Relaxed surfaces of Cu2GeTe2S (Imm2)

Miller indices refer to the conventional cell with roughly a = 4.2 Å, b = 12.4 Å, c = 5.6 Å. A slab's termination, or an adsorbate's site, needn't be the most stable one. Unless it was free, the lattice is the bulk crystal's, which may come from another functional.

A (010) slab (6 Cu, 3 Ge, 3 S and 6 Te atoms), relaxed in r2SCAN:
18
Lattice="4.1597 0 0 0 5.5923 0 0 0 30.6997" pbc="T T F"
Te 0 4.263 7.083
Cu 2.08 3.143 7.991
Ge 0 0.131 9.195
S 2.08 1.364 9.279
Cu 2.08 2.764 11.056
Te 0 4.2 11.338
Te 2.08 1.441 13.271
Cu 0 5.582 13.494
Ge 2.08 3.039 15.35
S 0 4.292 15.35
Cu 0 5.582 17.206
Te 2.08 1.441 17.429
Te 0 4.2 19.362
Cu 2.08 2.764 19.644
S 2.08 1.364 21.42
Ge 0 0.131 21.505
Cu 2.08 3.143 22.709
Te 0 4.263 23.617

A (101) slab (10 Cu, 5 Ge, 5 S and 10 Te atoms), relaxed in r2SCAN with the first 10 atoms held:
30
Lattice="6.9697 0 0 -3.4849 6.1293 0 0 0 28.5478" pbc="T T F"
Ge 2.19 0 11.405
S 1.962 0 13.828
Te 5.417 2.091 13.805
Te 1.932 4.039 13.805
Cu 3.011 1.846 14.608
Cu -0.474 4.284 14.608
Ge 6.677 0 14.743
Te 2.934 2.091 17.143
Te -0.551 4.039 17.143
S 6.45 0 17.166
Te 3.213 2.064 7.13
Te -0.272 4.065 7.13
S 6.607 0 7.458
Cu 0.795 1.875 7.935
Cu 4.28 4.254 7.935
Ge 4.468 0 8.08
S 4.431 0 10.527
Te 0.933 2.111 10.485
Te 4.417 4.018 10.485
Cu 5.512 1.843 11.283
Cu 2.027 4.287 11.283
Ge 4.207 0 17.943
Cu 0.52 1.837 18.03
Cu 4.005 4.293 18.03
S 4.237 0 20.275
Te 0.781 1.985 20.594
Te 4.266 4.144 20.594
Cu 5.275 1.884 20.677
Cu 1.791 4.245 20.677
Ge 2.227 0 21.677

A (100) slab (10 Cu, 5 Ge, 5 S and 10 Te atoms), relaxed in r2SCAN:
30
Lattice="5.5923 0 0 0 12.2586 0 0 0 22.5793" pbc="T T F"
Te 4.288 1.953 6.989
Te 4.288 10.306 6.989
Ge 0.503 0 7.147
S 4.229 6.129 7.48
Cu 5.176 4.164 7.678
Cu 5.176 8.095 7.678
Cu 2.943 1.797 9.136
Cu 2.943 10.462 9.136
S 1.569 0 9.347
Te 1.518 3.946 9.256
Ge 2.963 6.129 9.3
Te 1.518 8.313 9.256
Ge 0.273 0 11.29
Te 4.298 2.073 11.29
Cu 0.034 4.257 11.29
S 4.36 6.129 11.29
Cu 0.034 8.001 11.29
Te 4.298 10.186 11.29
S 1.569 0 13.233
Te 1.518 3.946 13.324
Ge 2.963 6.129 13.279
Te 1.518 8.313 13.324
Cu 2.943 1.797 13.443
Cu 2.943 10.462 13.443
Cu 5.176 4.164 14.901
Cu 5.176 8.095 14.901
S 4.229 6.129 15.099
Ge 0.503 0 15.432
Te 4.288 1.953 15.591
Te 4.288 10.306 15.591

A (121) slab (10 Cu, 5 Ge, 5 S and 10 Te atoms), relaxed in r2SCAN with the first 12 atoms held:
30
Lattice="6.9697 0 0 -1.0023 6.9791 0 0 0 28.5719" pbc="T T F"
Ge 1.187 3.721 11.884
Te -0.073 6.005 12.061
Cu 4.491 5.406 12.648
Te 4.414 0.737 12.992
Cu 2.008 0.569 13.814
S 0.96 2.562 14.012
Ge 5.675 2.125 14.815
Te 4.414 4.409 14.992
Cu 2.008 3.81 15.579
Te 0.929 6.12 15.924
Cu 5.493 5.952 16.745
S 5.447 0.966 16.943
Te 2.393 3.766 7.282
S 5.638 5.671 8.327
Cu 0.225 4.146 8.382
Ge 3.517 5.304 8.976
Te 3.303 0.638 9.061
Cu -0.072 6.948 9.683
Te -0.136 2.278 10.105
Cu 4.399 2.108 10.841
S 3.429 4.131 11.135
Ge 3.192 0.621 17.638
Te 1.885 2.817 17.933
Cu 6.488 1.917 18.718
Te 5.727 4.503 18.898
Cu 3.22 4.639 19.023
S 2.232 6.538 19.642
Cu 4.519 6.575 19.954
Ge 0.061 5.922 20.941
Te -0.131 1.292 21.173
